Relaxed surfaces of Sm2Ho3Si4 (P21/c)

Miller indices refer to the conventional cell with roughly a = 7.7 Å, b = 7.7 Å, c = 7.4 Å, beta = 106.8°. A slab's termination, or an adsorbate's site, needn't be the most stable one. Unless it was free, the lattice is the bulk crystal's, which may come from another functional.

A (100) slab (6 Ho, 8 Si and 4 Sm atoms), relaxed in RPBE:
18
Lattice="7.5071 0 0 0 7.7939 0 0 0 21.6859" pbc="T T F"
Si 1.575 3.96 7.896
Si 5.329 7.73 7.896
Sm 2.892 1.425 8.676
Sm 6.646 2.472 8.676
Ho 3.934 5.346 8.793
Ho 0.181 6.345 8.793
Ho 5.29 0 10.843
Si 0.694 0.903 10.828
Si 4.447 2.994 10.828
Ho 1.536 3.897 10.843
Si 6.132 4.8 10.857
Si 2.379 6.891 10.857
Ho 2.892 1.449 12.893
Ho 6.645 2.448 12.893
Sm 3.934 5.322 13.009
Sm 0.181 6.369 13.009
Si 5.251 0.064 13.79
Si 1.498 3.833 13.79

A (100) slab with N added as an adsorbate (6 Ho, 1 N, 8 Si and 4 Sm atoms), relaxed in RPBE with the first 12 atoms held:
19
Lattice="7.5071 0 0 0 7.7939 0 0 0 21.6859" pbc="T T F"
Si 1.575 3.96 6.646
Si 5.329 7.73 6.646
Sm 2.892 1.425 7.426
Sm 6.646 2.472 7.426
Ho 3.934 5.346 7.543
Ho 0.181 6.345 7.543
Ho 5.29 0 9.593
Si 0.694 0.903 9.578
Si 4.447 2.994 9.578
Ho 1.536 3.897 9.593
Si 6.132 4.8 9.607
Si 2.379 6.891 9.607
Ho 2.865 1.412 11.65
Ho 6.711 2.404 11.746
Sm 3.969 5.36 11.681
Sm 0.168 6.431 11.768
Si 5.25 0.02 12.554
N 1.166 2.259 12.734
Si 1.546 3.956 12.686

A (100) slab with N added as an adsorbate (6 Ho, 1 N, 8 Si and 4 Sm atoms), relaxed in RPBE with the first 12 atoms held:
19
Lattice="7.5071 0 0 0 7.7939 0 0 0 21.6859" pbc="T T F"
Si 1.575 3.96 6.646
Si 5.329 7.73 6.646
Sm 2.892 1.425 7.426
Sm 6.646 2.472 7.426
Ho 3.934 5.346 7.543
Ho 0.181 6.345 7.543
Ho 5.29 0 9.593
Si 0.694 0.903 9.578
Si 4.447 2.994 9.578
Ho 1.536 3.897 9.593
Si 6.132 4.8 9.607
Si 2.379 6.891 9.607
Ho 2.923 1.381 11.573
Ho 6.625 2.467 11.655
Sm 4.002 5.332 11.778
Sm 0.166 6.294 11.868
Si 5.226 0.05 12.56
Si 1.606 3.766 12.655
N 7.42 4.195 12.748

A (100) slab with C added as an adsorbate (1 C, 6 Ho, 8 Si and 4 Sm atoms), relaxed in RPBE with the first 12 atoms held:
19
Lattice="7.5071 0 0 0 7.7939 0 0 0 21.6859" pbc="T T F"
Si 1.575 3.96 6.646
Si 5.329 7.73 6.646
Sm 2.892 1.425 7.426
Sm 6.646 2.472 7.426
Ho 3.934 5.346 7.543
Ho 0.181 6.345 7.543
Ho 5.29 0 9.593
Si 0.694 0.903 9.578
Si 4.447 2.994 9.578
Ho 1.536 3.897 9.593
Si 6.132 4.8 9.607
Si 2.379 6.891 9.607
C 3.497 7.224 11.177
Ho 6.597 2.448 11.549
Ho 2.769 1.591 11.645
Sm 0.212 6.42 11.71
Sm 3.999 5.061 11.873
Si 4.965 7.762 12.418
Si 1.328 3.885 12.579

A (100) slab with C added as an adsorbate (1 C, 6 Ho, 8 Si and 4 Sm atoms), relaxed in RPBE with the first 12 atoms held:
19
Lattice="7.5071 0 0 0 7.7939 0 0 0 21.6859" pbc="T T F"
Si 1.575 3.96 6.646
Si 5.329 7.73 6.646
Sm 2.892 1.425 7.426
Sm 6.646 2.472 7.426
Ho 3.934 5.346 7.543
Ho 0.181 6.345 7.543
Ho 5.29 0 9.593
Si 0.694 0.903 9.578
Si 4.447 2.994 9.578
Ho 1.536 3.897 9.593
Si 6.132 4.8 9.607
Si 2.379 6.891 9.607
Ho 2.977 1.364 11.65
Ho 6.621 2.423 11.564
Sm 3.872 5.219 11.695
Sm 0.081 6.403 11.784
C 5.438 0.36 11.962
Si 1.492 3.77 12.517
Si 4.858 7.352 13.44

A (100) slab with O added as an adsorbate (6 Ho, 1 O, 8 Si and 4 Sm atoms), relaxed in RPBE with the first 12 atoms held:
19
Lattice="7.5071 0 0 0 7.7939 0 0 0 21.6859" pbc="T T F"
Si 1.575 3.96 6.646
Si 5.329 7.73 6.646
Sm 2.892 1.425 7.426
Sm 6.646 2.472 7.426
Ho 3.934 5.346 7.543
Ho 0.181 6.345 7.543
Ho 5.29 0 9.593
Si 0.694 0.903 9.578
Si 4.447 2.994 9.578
Ho 1.536 3.897 9.593
Si 6.132 4.8 9.607
Si 2.379 6.891 9.607
Sm 4.001 5.245 11.727
Ho 2.771 1.375 11.874
Sm 0.26 6.505 11.955
Ho 6.995 2.075 12.155
Si 1.585 3.981 12.535
Si 5.125 7.74 12.544
O 0.976 0.659 12.771

A (100) slab with O added as an adsorbate (6 Ho, 1 O, 8 Si and 4 Sm atoms), relaxed in RPBE with the first 12 atoms held:
19
Lattice="7.5071 0 0 0 7.7939 0 0 0 21.6859" pbc="T T F"
Si 1.575 3.96 6.646
Si 5.329 7.73 6.646
Sm 2.892 1.425 7.426
Sm 6.646 2.472 7.426
Ho 3.934 5.346 7.543
Ho 0.181 6.345 7.543
Ho 5.29 0 9.593
Si 0.694 0.903 9.578
Si 4.447 2.994 9.578
Ho 1.536 3.897 9.593
Si 6.132 4.8 9.607
Si 2.379 6.891 9.607
Ho 6.606 2.526 11.605
Ho 2.788 1.265 11.906
Sm 0.26 6.419 11.969
Sm 3.643 5.683 12.213
Si 5.409 0.188 12.532
Si 1.449 3.752 12.53
O 2.134 7.244 12.801

A (100) slab (6 Ho, 8 Si and 4 Sm atoms), relaxed in RPBE with the first 12 atoms held:
18
Lattice="7.5071 0 0 0 7.7939 0 0 0 21.6859" pbc="T T F"
Si 1.575 3.96 6.646
Si 5.329 7.73 6.646
Sm 2.892 1.425 7.426
Sm 6.646 2.472 7.426
Ho 3.934 5.346 7.543
Ho 0.181 6.345 7.543
Ho 5.29 0 9.593
Si 0.694 0.903 9.578
Si 4.447 2.994 9.578
Ho 1.536 3.897 9.593
Si 6.132 4.8 9.607
Si 2.379 6.891 9.607
Ho 2.892 1.45 11.642
Ho 6.645 2.448 11.642
Sm 3.935 5.32 11.759
Sm 0.181 6.371 11.76
Si 5.251 0.063 12.539
Si 1.497 3.833 12.539
